Relaxed surfaces of TiGeTe4 (Cmc21)

Miller indices refer to the conventional cell with roughly a = 3.9 Å, b = 15.9 Å, c = 10.7 Å. A slab's termination, or an adsorbate's site, needn't be the most stable one. Unless it was free, the lattice is the bulk crystal's, which may come from another functional.

A (010) slab (4 Ge, 16 Te and 4 Ti atoms), relaxed in r2SCAN+rVV10:
24
Lattice="3.906 0 0 0 10.8593 0 0 0 29.9171" pbc="T T F"
Te 0 5.004 7.386
Te 0 7.428 8.58
Te 1.953 2.433 8.862
Ti 1.953 5.423 9.426
Ge 0 1.985 10.629
Te 1.953 10.022 10.566
Te 0 4.588 11.343
Ge 1.953 7.417 11.258
Ti 0 10.846 12.481
Te 0 7.877 13.018
Te 1.953 1.997 13.275
Te 1.953 10.475 14.558
Te 1.953 5.045 15.359
Te 1.953 7.426 16.642
Te 0 2.447 16.899
Ti 0 5.416 17.436
Te 0 10.017 18.575
Ge 1.953 1.988 18.659
Ge 0 7.414 19.288
Te 1.953 4.592 19.351
Ti 1.953 10.853 20.491
Te 1.953 7.863 21.055
Te 0 1.998 21.337
Te 0 10.434 22.531

A (041) slab (6 Ge, 24 Te and 6 Ti atoms), relaxed in r2SCAN+rVV10 with the first 15 atoms held:
36
Lattice="3.906 0 0 1.953 23.1462 0 0 0 27.1013" pbc="T T F"
Te 1.953 10.312 11.485
Ge 1.953 16.087 11.5
Te 1.953 22.448 11.697
Te 1.953 2.266 12.242
Te 3.906 13.413 12.4
Ti 3.906 8.699 12.926
Te 3.906 5.732 13.443
Ti 1.953 14.851 13.919
Ge 3.906 11.209 13.965
Te 3.906 17.014 13.97
Te 3.906 20.59 14.859
Te 1.953 8.59 15.016
Te 1.953 0.123 15.239
Ge 1.953 5.897 15.255
Te 1.953 12.259 15.452
Te 1.951 17.787 7.397
Te 1.951 20.476 7.664
Te 1.954 0.503 8.608
Ti 3.904 18.892 9.16
Te 3.906 15.903 9.682
Te 1.953 3.865 10.03
Ti 3.906 1.753 10.245
Ge 3.906 21.417 10.17
Te 1.953 7.63 11.115
Te 1.951 18.788 11.243
Te 3.906 15.196 15.968
Te 3.906 3.232 16.152
Ti 1.953 21.636 16.69
Te 1.953 18.672 17.226
Ge 3.907 1.022 17.72
Ti 1.953 4.669 17.661
Te 3.906 6.843 17.765
Te 3.907 21.554 18.745
Ge 3.906 18.849 19.075
Te 1.954 2.063 19.216
Te 3.907 4.98 19.721
